Relaxed structures from a DFT study of interstitial O near the interface of SiO2 on Si(001) under 1.5% biaxial compression

They can include metastable forms and reference structures, such as a clean host or a free molecule. Learned potentials proposed many of the starting structures, and made any amorphous part.

A periodic cell (H6O70Si133), relaxed in r2SCAN:
209
Lattice="10.7253 0 0 0 10.7253 0 0.5164 0.1638 30.357" pbc="T T T"
O 2.787 8.055 0.142
O 8.201 2.662 0.231
Si 4.363 4.021 0.619
Si 1.636 6.974 0.602
Si 3.895 9.174 0.623
Si 1.28 1.287 0.723
Si 7.155 1.516 0.782
Si 9.316 3.724 0.814
Si 7.34 7.247 0.775
Si 9.007 8.948 0.773
Si 2.787 5.301 1.846
Si 2.813 0.042 1.974
Si 8.222 5.431 1.984
Si 0.111 8.077 1.989
Si 5.503 8.079 1.965
Si 5.611 2.718 2.075
Si 8.195 10.671 2.134
Si 0.049 2.581 2.198
Si 4.166 6.639 3.28
Si 4.185 1.357 3.36
Si 1.487 4.018 3.354
Si 6.907 4.092 3.426
Si 9.591 6.683 3.409
Si 1.462 9.426 3.366
Si 6.751 9.407 3.448
Si 9.504 1.242 3.559
Si 2.836 2.688 4.735
Si 2.831 8.021 4.667
Si 8.177 8.035 4.737
Si 5.467 0.033 4.813
Si 8.186 2.692 4.809
Si 0.184 5.348 4.782
Si 5.495 5.379 4.759
Si 0.174 10.677 4.861
Si 4.171 4.021 6.131
Si 1.522 6.713 6.121
Si 6.85 6.708 6.14
Si 4.132 9.359 6.116
Si 1.512 1.35 6.153
Si 6.833 1.363 6.17
Si 9.559 4.009 6.157
Si 9.513 9.342 6.167
Si 0.166 2.674 7.533
Si 5.503 2.697 7.53
Si 2.844 5.369 7.509
Si 8.198 5.351 7.506
Si 0.155 8.015 7.514
Si 5.501 8.053 7.503
Si 2.824 10.708 7.513
Si 8.191 10.73 7.518
Si 4.161 1.342 8.874
Si 9.542 1.333 8.905
Si 1.501 4.029 8.89
Si 6.869 4.015 8.902
Si 4.188 6.698 8.898
Si 9.551 6.672 8.888
Si 1.482 9.37 8.892
Si 6.837 9.398 8.883
Si 8.189 8.026 10.214
Si 5.498 10.754 10.249
Si 2.844 2.69 10.254
Si 8.212 2.681 10.288
Si 10.888 5.343 10.281
Si 5.537 5.357 10.272
Si 2.827 8.029 10.266
Si 10.885 10.715 10.271
Si 1.515 1.348 11.624
Si 6.827 1.356 11.643
Si 4.186 4.022 11.644
Si 6.892 6.694 11.635
Si 9.517 9.349 11.592
Si 4.17 9.402 11.61
Si 9.561 4.017 11.683
Si 1.512 6.668 11.664
Si 5.534 8.063 12.944
Si 8.139 10.657 12.937
Si 10.921 2.66 13.027
Si 10.826 7.993 12.976
Si 2.843 10.737 13.004
Si 5.519 2.723 13.056
Si 2.891 5.355 13.059
Si 8.225 5.379 13.06
Si 9.469 1.284 14.237
Si 1.43 9.36 14.276
Si 4.336 1.197 14.388
Si 1.542 4.01 14.425
Si 4.244 6.786 14.376
Si 6.899 9.281 14.384
Si 6.838 4.115 14.457
Si 9.56 6.706 14.485
Si 8.204 2.656 15.633
Si 2.799 8.111 15.647
Si 10.764 10.64 15.621
O 3.616 1.879 15.691
Si 10.965 5.363 15.776
Si 5.62 10.609 15.779
Si 5.701 5.673 15.85
Si 8.213 8.045 15.86
Si 2.818 3.168 16.239
O 1.025 0.993 16.368
Si 9.825 3.692 16.908
Si 7.124 1.171 17.059
Si 1.772 6.604 17.081
Si 3.978 9.519 17.054
Si 9.277 9.653 17.142
Si 4.154 4.722 17.21
Si 0.617 2.072 17.51
Si 6.839 7.024 17.483
O 8.217 10.811 17.628
O 2.047 2.829 17.675
O 3.044 5.81 17.737
H 3.096 10.525 17.704
H 9.37 4.113 18.233
O 6.534 2.019 18.325
O 1.039 7.291 18.351
O 4.926 4.131 18.513
O 9.741 8.933 18.542
Si 5.28 8.423 18.616
O 10.8 1.222 18.768
Si 6.191 3.366 19.149
O 7.471 4.36 19.249
O 9.458 6.332 19.194
Si 10.445 7.622 19.196
Si 7.883 5.935 19.39
O 5.862 9.693 19.513
O 4.652 7.394 19.743
Si 10.625 1.251 20.368
O 5.755 2.971 20.635
O 10.905 7.999 20.698
O 9.058 1.194 20.8
O 0.567 2.613 20.874
O 4.449 0.744 21.049
O 7.622 6.292 20.97
Si 5.483 10.231 21.003
O 0.629 10.65 20.954
O 3.155 2.989 21.265
Si 4.433 7.497 21.351
Si 4.58 2.294 21.502
Si 10.743 9.31 21.626
O 1.413 4.905 21.743
O 2.909 7.125 21.713
O 6.826 10.745 21.716
Si 1.665 3.295 21.828
O 4.79 9.01 21.807
Si 8.394 0.225 21.924
O 9.149 9.521 21.853
O 5.375 6.481 22.172
Si 6.896 6.002 22.396
Si 2.212 5.992 22.625
O 6.919 4.439 22.842
O 5.079 2.48 23.037
O 0.769 9.104 23.029
O 1.42 2.679 23.301
O 8.635 0.865 23.38
O 3.352 5.157 23.412
O 7.536 6.858 23.614
Si 6.112 3.44 23.843
O 1.284 6.651 23.761
H 1.89 3.04 24.059
Si 0.617 8.041 24.23
O 9.799 7.747 24.508
O 7.101 2.513 24.712
Si 7.951 1.145 24.806
O 5.292 4.346 24.907
Si 3.832 5.024 24.938
Si 8.41 7.105 24.951
O 7.002 10.614 25.221
O 1.296 8.63 25.547
O 2.723 4.041 25.604
O 8.631 5.699 25.742
O 3.903 6.459 25.658
O 9.148 1.34 25.871
O 7.74 8.165 25.976
O 5.244 8.73 26.061
Si 6.718 9.386 26.24
H 2.802 10.53 26.258
O 0.717 2.6 26.483
Si 4.371 7.548 26.76
Si 2.058 9.371 26.758
Si 2.002 3.465 26.926
Si 9.95 2.18 26.982
O 9.154 3.556 27.285
Si 8.822 5.141 27.25
O 3.075 8.268 27.398
O 3.05 2.504 27.689
O 5.176 4.093 27.723
O 6.861 9.974 27.748
O 1.63 4.711 27.878
O 5.224 6.761 27.892
O 0.986 9.857 27.86
O 5.35 1.4 28.022
O 10.037 5.966 27.963
O 7.462 5.37 28.077
O 10.103 1.214 28.274
Si 4.51 2.74 28.333
Si 5.895 5.385 28.414
Si 6.09 0.188 28.812
Si 0.572 5.451 28.849
Si 10.8 10.63 28.936
O 1.349 6.639 29.612
O 9.72 9.589 29.552
O 5.011 10.014 29.615
H 7.581 7.178 29.698
O 7.127 0.866 29.836
O 4.4 3.003 29.928
O 10.738 4.372 29.906
O 5.692 5.266 30.025
H 2.299 2.424 30.108
O 0.942 0.345 30.222

A periodic cell (H6O70Si133, charge -2), relaxed in r2SCAN:
209
Lattice="10.7253 0 0 0 10.7253 0 0.5164 0.1638 30.357" pbc="T T T"
O 2.766 8.069 0.108
O 8.181 2.672 0.209
Si 4.351 4.03 0.637
Si 1.622 6.993 0.612
Si 3.876 9.176 0.627
Si 1.288 1.306 0.743
Si 7.138 1.536 0.796
Si 9.295 3.724 0.822
Si 7.335 7.271 0.79
Si 8.999 8.967 0.787
Si 2.763 5.311 1.842
Si 2.808 0.047 1.982
Si 8.214 5.442 1.98
Si 0.098 8.093 1.997
Si 5.482 8.09 1.964
Si 5.6 2.735 2.09
Si 8.171 10.684 2.139
Si 10.745 2.574 2.202
Si 1.463 4.02 3.347
Si 4.139 6.652 3.275
Si 4.168 1.372 3.371
Si 6.902 4.109 3.427
Si 9.57 6.7 3.411
Si 1.454 9.432 3.374
Si 6.73 9.415 3.45
Si 9.47 1.251 3.573
Si 2.812 2.702 4.732
Si 5.479 5.395 4.747
Si 2.818 8.027 4.666
Si 8.155 8.047 4.721
Si 5.449 0.044 4.819
Si 8.162 2.711 4.809
Si 0.162 5.354 4.778
Si 0.149 10.681 4.858
Si 1.482 1.361 6.148
Si 4.158 4.034 6.122
Si 1.507 6.72 6.119
Si 6.826 6.729 6.133
Si 4.107 9.369 6.123
Si 6.814 1.382 6.175
Si 9.534 4.019 6.163
Si 9.484 9.345 6.165
Si 0.141 2.685 7.531
Si 5.477 2.708 7.525
Si 2.842 5.389 7.494
Si 8.161 5.369 7.485
Si 0.133 8.023 7.501
Si 5.485 8.065 7.499
Si 2.795 10.723 7.504
Si 8.174 10.744 7.506
Si 4.133 1.349 8.869
Si 9.505 1.35 8.907
Si 1.515 4.029 8.86
Si 6.839 4.038 8.888
Si 4.16 6.728 8.901
Si 9.511 6.686 8.859
Si 1.456 9.379 8.885
Si 6.822 9.412 8.87
Si 10.898 5.359 10.206
Si 8.166 8.042 10.191
Si 5.467 10.764 10.245
Si 2.832 2.694 10.258
Si 8.163 2.699 10.278
Si 5.513 5.386 10.271
Si 2.807 8.067 10.273
Si 10.852 10.722 10.269
Si 1.505 1.335 11.623
Si 6.749 1.401 11.645
Si 4.165 4.04 11.647
Si 9.592 4.022 11.593
Si 1.485 6.671 11.623
Si 6.875 6.733 11.63
Si 4.144 9.434 11.646
Si 9.471 9.361 11.594
Si 8.3 5.414 12.932
Si 10.809 7.991 12.946
Si 8.062 10.687 12.904
Si 10.893 2.659 12.978
Si 2.841 5.375 13.027
Si 5.495 8.059 12.974
Si 5.48 2.761 13.104
Si 2.831 10.779 13.062
Si 9.432 1.277 14.187
Si 6.966 4.161 14.312
Si 1.433 9.31 14.269
Si 1.518 3.988 14.382
Si 4.221 6.726 14.392
Si 6.773 9.398 14.392
Si 4.122 1.418 14.533
Si 9.528 6.723 14.457
Si 10.723 10.607 15.53
Si 8.197 2.653 15.6
Si 5.951 5.792 15.703
Si 2.782 8.042 15.665
Si 10.92 5.33 15.75
Si 8.177 8.14 15.779
Si 5.473 10.751 15.829
Si 2.914 2.893 15.953
O 1.008 0.98 16.226
O 5.457 4.635 16.762
Si 9.823 3.65 16.922
Si 7.108 1.195 17.069
Si 1.779 6.467 17.058
Si 3.899 9.513 17.063
Si 9.277 9.671 17.091
Si 0.667 2.025 17.421
Si 4.008 4.294 17.366
O 2.176 2.625 17.498
Si 6.857 7.175 17.462
O 8.207 10.814 17.618
O 3.012 5.555 17.653
H 2.956 10.454 17.733
H 9.31 4.019 18.252
O 6.578 2.039 18.365
O 1.07 7.126 18.374
O 9.814 8.889 18.445
Si 5.264 8.465 18.593
O 10.882 1.182 18.712
O 4.534 3.707 18.798
O 9.414 6.298 19.144
Si 10.446 7.554 19.13
Si 6.064 3.322 19.201
O 7.195 4.492 19.189
Si 7.804 6.007 19.348
O 5.802 9.742 19.516
O 4.66 7.406 19.727
Si 10.699 1.21 20.307
O 10.872 7.955 20.646
O 5.872 2.88 20.743
O 9.136 1.185 20.771
O 0.673 2.553 20.834
O 0.672 10.592 20.894
O 7.668 6.293 20.978
Si 5.498 10.221 21.03
O 4.452 0.715 21.182
Si 4.463 7.475 21.333
O 3.23 2.984 21.365
Si 4.646 2.27 21.591
Si 10.759 9.267 21.572
O 1.452 4.873 21.735
O 2.936 7.108 21.713
O 6.872 10.738 21.683
Si 1.71 3.264 21.834
O 4.856 8.967 21.834
Si 8.436 0.239 21.895
O 9.182 9.53 21.85
O 5.39 6.428 22.135
Si 6.924 6.001 22.386
Si 2.241 5.968 22.618
O 6.968 4.449 22.877
O 0.794 9.053 22.973
O 5.13 2.473 23.13
O 8.638 0.902 23.35
O 1.392 2.669 23.305
O 3.378 5.147 23.423
O 7.525 6.886 23.612
O 1.293 6.619 23.745
Si 6.163 3.465 23.891
H 1.855 3.023 24.071
Si 0.633 8.019 24.196
O 9.814 7.735 24.483
Si 7.988 1.159 24.798
O 7.165 2.549 24.762
O 5.331 4.385 24.934
Si 8.414 7.12 24.942
Si 3.859 5.037 24.95
O 7.029 10.635 25.212
O 1.319 8.627 25.501
O 2.753 4.058 25.623
O 3.912 6.487 25.642
O 8.621 5.715 25.734
O 9.206 1.325 25.842
O 7.77 8.198 25.965
O 5.268 8.743 26.053
Si 6.738 9.411 26.24
H 2.782 10.545 26.233
O 0.733 2.627 26.467
Si 2.049 9.377 26.732
Si 4.386 7.567 26.753
Si 2.014 3.485 26.941
Si 9.971 2.187 26.967
O 9.149 3.554 27.242
Si 8.817 5.14 27.241
O 3.083 8.291 27.373
O 3.047 2.51 27.701
O 5.164 4.1 27.721
O 6.866 9.998 27.745
O 0.952 9.849 27.81
O 1.629 4.728 27.886
O 10.036 5.961 27.946
O 5.23 6.766 27.879
O 5.341 1.401 28.012
O 7.454 5.36 28.062
O 10.122 1.229 28.257
Si 4.511 2.744 28.344
Si 5.89 5.387 28.421
Si 6.081 0.197 28.824
Si 0.56 5.458 28.863
Si 10.818 10.643 28.926
O 1.328 6.655 29.612
O 9.738 9.626 29.563
O 5.002 10.012 29.605
H 7.563 7.188 29.714
O 7.11 0.888 29.837
O 4.415 3.005 29.931
O 10.714 4.372 29.898
O 5.681 5.271 30.023
O 1.025 0.372 30.151
H 2.31 2.489 30.176

A periodic cell (H6O70Si133), relaxed in HSE06:
209
Lattice="10.7253 0 0 0 10.7253 0 0.5164 0.1638 30.357" pbc="T T T"
O 2.781 8.068 0.16
O 8.192 2.677 0.257
Si 4.351 4.039 0.636
Si 1.63 6.986 0.613
Si 3.895 9.18 0.634
Si 1.273 1.3 0.74
Si 7.149 1.527 0.796
Si 9.304 3.739 0.836
Si 7.337 7.264 0.807
Si 9.01 8.962 0.789
Si 2.779 5.321 1.863
Si 2.804 0.05 1.983
Si 8.211 5.446 2.009
Si 0.105 8.088 2.005
Si 5.495 8.094 1.987
Si 5.6 2.731 2.086
Si 8.187 10.685 2.145
Si 0.043 2.597 2.212
Si 4.153 6.659 3.295
Si 4.167 1.377 3.37
Si 1.474 4.04 3.366
Si 6.888 4.11 3.439
Si 9.578 6.704 3.425
Si 1.45 9.443 3.378
Si 6.738 9.431 3.46
Si 9.489 1.261 3.568
Si 2.818 2.711 4.746
Si 2.817 8.041 4.677
Si 8.161 8.058 4.746
Si 5.45 0.058 4.82
Si 8.17 2.711 4.814
Si 0.171 5.369 4.791
Si 5.479 5.399 4.769
Si 0.157 10.698 4.867
Si 4.151 4.05 6.14
Si 1.505 6.737 6.127
Si 6.828 6.736 6.146
Si 4.111 9.386 6.12
Si 1.484 1.378 6.16
Si 6.813 1.39 6.175
Si 9.54 4.034 6.156
Si 9.492 9.369 6.173
Si 0.139 2.708 7.539
Si 5.483 2.725 7.531
Si 2.825 5.4 7.518
Si 8.178 5.375 7.499
Si 0.135 8.04 7.51
Si 5.478 8.084 7.508
Si 2.795 10.732 7.51
Si 8.168 10.758 7.521
Si 4.13 1.37 8.859
Si 9.507 1.373 8.907
Si 1.481 4.059 8.893
Si 6.846 4.051 8.898
Si 4.157 6.742 8.907
Si 9.528 6.697 8.875
Si 1.453 9.397 8.89
Si 6.809 9.431 8.886
Si 5.455 0.063 10.241
Si 2.823 2.712 10.247
Si 8.168 8.05 10.196
Si 8.166 2.712 10.296
Si 5.514 5.397 10.259
Si 10.867 5.384 10.273
Si 2.799 8.079 10.283
Si 10.855 10.751 10.255
Si 1.496 1.362 11.614
Si 6.745 1.405 11.646
Si 4.166 4.058 11.62
Si 6.86 6.739 11.622
Si 9.472 9.397 11.564
Si 4.132 9.465 11.634
Si 9.539 4.051 11.658
Si 1.474 6.719 11.669
Si 5.503 8.112 12.934
Si 8.044 10.67 12.892
Si 10.894 2.677 12.984
Si 2.869 5.378 13.025
Si 8.199 5.41 13.017
Si 10.802 8.09 12.958
Si 2.821 0.077 13.057
Si 5.448 2.769 13.086
Si 9.421 1.27 14.137
Si 4.235 6.797 14.342
Si 1.427 9.403 14.32
Si 1.574 3.965 14.373
Si 6.841 4.13 14.426
Si 9.511 6.781 14.398
Si 6.79 9.376 14.407
Si 4.144 1.406 14.517
Si 8.213 2.63 15.572
Si 10.984 5.426 15.582
Si 2.805 8.095 15.647
Si 10.679 10.689 15.58
Si 5.701 5.686 15.808
Si 8.138 8.069 15.832
Si 5.508 10.752 15.816
Si 3.002 2.893 15.964
O 0.679 1.258 16.274
Si 9.606 4.041 16.753
Si 4.176 4.559 17.039
Si 1.772 6.513 17.005
Si 7.151 1.173 17.07
Si 3.95 9.518 17.059
Si 9.272 9.623 17.104
H 8.622 4.959 17.352
O 2.372 2.491 17.48
Si 6.821 7 17.488
O 2.955 5.531 17.55
O 8.232 10.788 17.608
Si 0.838 2.019 17.678
H 2.999 10.461 17.713
O 10.532 3.25 17.859
O 1.08 7.157 18.32
O 6.622 1.993 18.369
O 4.98 4.053 18.359
O 9.817 8.87 18.454
Si 5.256 8.397 18.601
O 0.501 1 18.869
Si 6.213 3.358 19.122
O 9.49 6.311 19.212
Si 10.504 7.575 19.157
O 7.5 4.335 19.269
Si 7.919 5.907 19.396
O 5.88 9.643 19.488
O 4.578 7.394 19.72
Si 10.785 1.136 20.419
O 5.701 3.024 20.595
O 10.99 7.991 20.637
O 9.186 1.038 20.713
O 0.585 2.552 20.942
O 4.535 0.721 21.023
O 7.661 6.272 20.975
Si 5.539 10.19 20.978
O 0.754 10.59 21.135
O 3.153 2.899 21.315
Si 4.43 7.483 21.337
Si 4.61 2.265 21.494
O 6.916 10.662 21.648
Si 10.823 9.217 21.671
O 1.462 4.853 21.793
O 2.927 7.091 21.761
O 4.817 8.989 21.788
Si 8.482 0.138 21.873
Si 1.681 3.241 21.889
O 9.228 9.43 21.877
O 5.398 6.464 22.114
Si 6.908 5.987 22.384
Si 2.276 5.93 22.67
O 6.926 4.429 22.832
O 5.147 2.43 23.013
O 0.816 8.935 23.072
O 8.686 0.826 23.312
O 1.432 2.65 23.367
O 3.444 5.098 23.415
O 7.501 6.835 23.633
Si 6.157 3.401 23.827
O 1.379 6.539 23.858
H 1.882 3.032 24.123
Si 0.636 7.901 24.286
O 9.821 7.561 24.48
Si 8.029 1.12 24.749
O 7.184 2.486 24.657
O 5.329 4.25 24.928
Si 3.9 4.984 24.95
Si 8.395 7.052 24.961
O 7.078 10.607 25.206
O 2.752 4.067 25.636
O 4.018 6.433 25.632
O 1.217 8.528 25.631
O 9.236 1.333 25.796
O 8.549 5.658 25.781
O 7.808 8.18 25.963
O 5.309 8.722 26.048
Si 6.776 9.393 26.232
H 2.758 10.456 26.181
O 0.75 2.619 26.491
Si 4.444 7.531 26.737
Si 2.059 9.305 26.763
Si 9.987 2.157 26.949
Si 2.03 3.477 26.949
O 9.16 3.51 27.274
Si 8.821 5.093 27.271
O 3.13 8.23 27.357
O 3.074 2.508 27.7
O 6.877 9.993 27.739
O 5.202 4.09 27.75
O 1.654 4.7 27.925
O 10.057 5.924 27.938
O 5.294 6.753 27.877
O 1.059 9.816 27.92
O 5.356 1.401 28.057
O 10.133 1.16 28.215
O 7.498 5.315 28.158
Si 4.524 2.745 28.357
Si 5.922 5.377 28.442
Si 6.107 0.186 28.824
Si 0.576 5.446 28.863
Si 10.827 10.61 28.938
O 1.34 6.643 29.627
O 9.743 9.582 29.566
O 5.041 10.002 29.632
H 7.576 7.188 29.732
O 7.137 0.867 29.851
O 4.391 3.024 29.946
O 10.722 4.395 29.932
O 5.673 5.287 30.045
H 2.313 2.432 30.134
O 0.926 0.377 30.23

A periodic cell (H6O70Si133, charge -2), relaxed in HSE06:
209
Lattice="10.7253 0 0 0 10.7253 0 0.5164 0.1638 30.357" pbc="T T T"
O 2.789 8.066 0.158
O 8.195 2.674 0.263
Si 4.373 4.046 0.632
Si 1.641 6.987 0.629
Si 3.898 9.184 0.639
Si 1.275 1.311 0.734
Si 7.151 1.527 0.811
Si 7.353 7.265 0.813
Si 9.022 8.969 0.797
Si 9.303 3.736 0.854
Si 2.797 5.317 1.866
Si 2.798 0.046 1.982
Si 8.219 5.444 2.023
Si 0.116 8.088 2.015
Si 5.505 8.094 1.987
Si 5.604 2.731 2.093
Si 0.047 2.591 2.22
Si 8.194 10.683 2.156
Si 4.171 6.653 3.3
Si 4.174 1.366 3.372
Si 1.491 4.031 3.368
Si 9.594 6.696 3.436
Si 1.463 9.436 3.39
Si 6.899 4.1 3.451
Si 6.751 9.42 3.469
Si 9.503 1.251 3.58
Si 2.832 8.031 4.683
Si 5.461 0.046 4.828
Si 2.832 2.699 4.752
Si 8.182 2.699 4.825
Si 0.191 5.358 4.8
Si 5.492 5.391 4.779
Si 8.175 8.046 4.756
Si 0.173 10.688 4.879
Si 4.169 4.033 6.146
Si 1.528 6.724 6.138
Si 4.13 9.367 6.131
Si 1.506 1.364 6.171
Si 6.83 1.372 6.188
Si 9.559 4.016 6.164
Si 6.847 6.72 6.157
Si 9.512 9.352 6.182
Si 5.499 2.708 7.542
Si 2.851 5.384 7.527
Si 8.199 5.355 7.508
Si 0.154 8.023 7.524
Si 5.498 8.063 7.521
Si 2.815 10.712 7.521
Si 8.19 10.736 7.533
Si 0.159 2.69 7.55
Si 4.154 1.345 8.871
Si 9.539 1.342 8.92
Si 6.871 4.027 8.908
Si 1.499 4.05 8.897
Si 4.192 6.71 8.926
Si 9.547 6.675 8.886
Si 1.476 9.376 8.904
Si 6.836 9.404 8.899
Si 2.831 2.689 10.241
Si 8.182 8.012 10.218
Si 8.199 2.686 10.298
Si 5.554 5.367 10.29
Si 10.893 5.374 10.286
Si 2.826 8.05 10.287
Si 10.876 10.717 10.284
Si 5.492 10.766 10.25
Si 1.522 1.345 11.627
Si 4.183 4.014 11.616
Si 9.497 9.341 11.588
Si 4.176 9.425 11.627
Si 6.801 1.369 11.658
Si 9.568 4.025 11.659
Si 1.497 6.71 11.688
Si 6.902 6.7 11.678
Si 8.092 10.628 12.921
Si 10.906 2.659 12.996
Si 2.905 5.359 13.009
Si 5.51 8.066 12.967
Si 10.85 8.085 13.012
Si 2.857 10.757 13.029
Si 5.485 2.728 13.071
Si 8.273 5.371 13.072
Si 9.461 1.234 14.175
Si 1.594 3.966 14.348
Si 1.514 9.393 14.348
Si 6.847 4.095 14.428
Si 4.157 6.829 14.37
Si 6.816 9.333 14.428
Si 4.226 1.306 14.478
Si 9.624 6.713 14.478
Si 8.138 2.524 15.568
Si 10.819 10.747 15.634
Si 0.332 5.34 15.713
Si 5.692 5.7 15.75
Si 2.509 7.806 15.713
Si 3.058 2.82 15.818
Si 8.201 8.021 15.819
Si 5.475 10.614 15.889
O 0.815 1.221 16.404
Si 9.77 3.667 16.668
Si 4.233 4.453 16.931
Si 3.789 9.303 16.955
Si 7.186 1.021 17.114
Si 9.405 9.552 17.05
O 2.485 2.484 17.328
Si 6.806 6.992 17.438
Si 0.821 2.479 17.617
O 3.099 5.408 17.619
O 8.297 10.64 17.615
H 9.08 4.395 17.741
H 2.933 10.309 17.654
Si 1.474 5.376 17.789
O 5.108 3.809 18.139
O 10.057 8.744 18.334
O 6.776 1.834 18.481
O 1.021 4.015 18.533
Si 5.193 8.365 18.537
O 1.127 6.73 18.631
O 11.01 1.506 18.839
Si 6.262 3.241 19.073
O 9.387 6.31 19.233
Si 10.534 7.446 19.183
O 7.468 4.302 19.284
Si 7.832 5.886 19.349
O 5.754 9.666 19.421
O 4.658 7.338 19.737
Si 10.632 1.307 20.358
O 5.613 3.033 20.53
O 9.033 1.161 20.689
O 10.9 7.975 20.674
O 7.536 6.284 20.928
Si 5.423 10.231 20.896
O 0.586 10.637 20.866
O 4.409 0.756 20.98
O 0.413 2.55 21.227
O 3.054 2.958 21.298
Si 4.42 7.504 21.323
Si 4.51 2.304 21.428
Si 10.704 9.309 21.537
O 6.787 10.723 21.594
O 2.904 7.093 21.694
O 4.721 9.038 21.742
Si 8.355 0.205 21.799
O 9.106 9.5 21.763
O 1.36 4.891 21.874
Si 1.613 3.28 21.966
O 5.369 6.57 22.239
Si 6.877 6.027 22.37
Si 2.208 6.008 22.65
O 6.869 4.466 22.823
O 5.062 2.479 22.955
O 0.699 9.138 22.973
O 8.579 0.823 23.28
O 3.358 5.186 23.439
O 1.529 2.721 23.483
O 7.597 6.842 23.586
Si 6.08 3.425 23.778
O 1.336 6.732 23.794
H 2.027 3.156 24.176
Si 0.622 8.114 24.199
O 7.09 2.499 24.626
O 9.831 7.768 24.561
Si 7.963 1.15 24.716
O 5.269 4.274 24.899
Si 3.86 5.037 24.945
Si 8.429 7.117 24.935
O 7.038 10.636 25.233
O 1.316 8.776 25.48
O 9.188 1.404 25.745
O 2.726 4.12 25.662
O 4.006 6.47 25.651
O 8.64 5.724 25.752
O 7.729 8.174 25.949
O 5.254 8.775 26.102
Si 6.74 9.413 26.243
H 2.854 10.572 26.349
O 0.733 2.628 26.516
Si 4.397 7.565 26.763
Si 2.071 9.401 26.751
Si 9.947 2.188 26.921
Si 2.014 3.493 26.96
Si 8.831 5.144 27.246
O 9.145 3.556 27.257
O 3.057 8.246 27.351
O 3.076 2.527 27.693
O 5.206 4.108 27.738
O 6.88 10 27.755
O 1.641 4.705 27.948
O 5.233 6.78 27.913
O 0.989 9.841 27.865
O 10.052 5.95 27.969
O 5.36 1.414 28.053
O 7.477 5.388 28.081
O 10.057 1.169 28.178
Si 4.53 2.762 28.346
Si 5.912 5.405 28.427
Si 6.103 0.198 28.831
Si 0.568 5.454 28.887
Si 10.791 10.643 28.909
O 1.339 6.646 29.648
O 9.739 9.608 29.575
O 5.03 10.015 29.63
H 7.604 7.184 29.736
O 7.129 0.876 29.861
O 4.407 3.039 29.933
O 10.715 4.394 29.944
O 5.709 5.282 30.035
O 0.933 0.438 30.159
H 2.346 2.467 30.171
